Relaxed crystal structures

PtBi2 (Pnnm), relaxed in r2SCAN:
{"group": "Pnnm", "cell": {"a": 5.638, "b": 6.809, "c": 4.199}, "sites": [["Pt", "2a", 0, 0, 0], ["Bi", "4g", 0.2178, 0.3642, 0]]}

Y2Pt (Pnma), no spin, relaxed in r2SCAN:
{"group": "Pnma", "cell": {"a": 7.151, "b": 4.801, "c": 8.801}, "sites": [["Pt", "4c", 0.2589, 0.25, 0.0917], ["Y", "4c", 0.8573, 0.25, 0.0826], ["Y", "4c", 0.4916, 0.25, 0.8341]]}

Ce2Pt (Pnma), relaxed in r2SCAN:
{"group": "Pnma", "cell": {"a": 7.235, "b": 4.997, "c": 8.962}, "sites": [["Pt", "4c", 0.2531, 0.25, 0.0748], ["Ce", "4c", 0.8482, 0.25, 0.0959], ["Ce", "4c", 0.5104, 0.25, 0.8271]]}

La2Pt (I4/mcm), no spin, relaxed in r2SCAN:
{"group": "I4/mcm", "cell": {"a": 7.176, "c": 6.887}, "sites": [["Pt", "4a", 0, 0, 0.25], ["La", "8h", 0.1878, 0.6878, 0]]}

La2Pt (P21/c), relaxed in r2SCAN:
{"group": "P2_1/c", "cell": {"a": 6.934, "b": 7.439, "c": 7.339, "beta": 95.43}, "sites": [["Pt", "4e", 0.2913, 0.0499, 0.2024], ["La", "4e", 0.0948, 0.3901, 0.2727], ["La", "4e", 0.434, 0.7578, 0.4959]]}
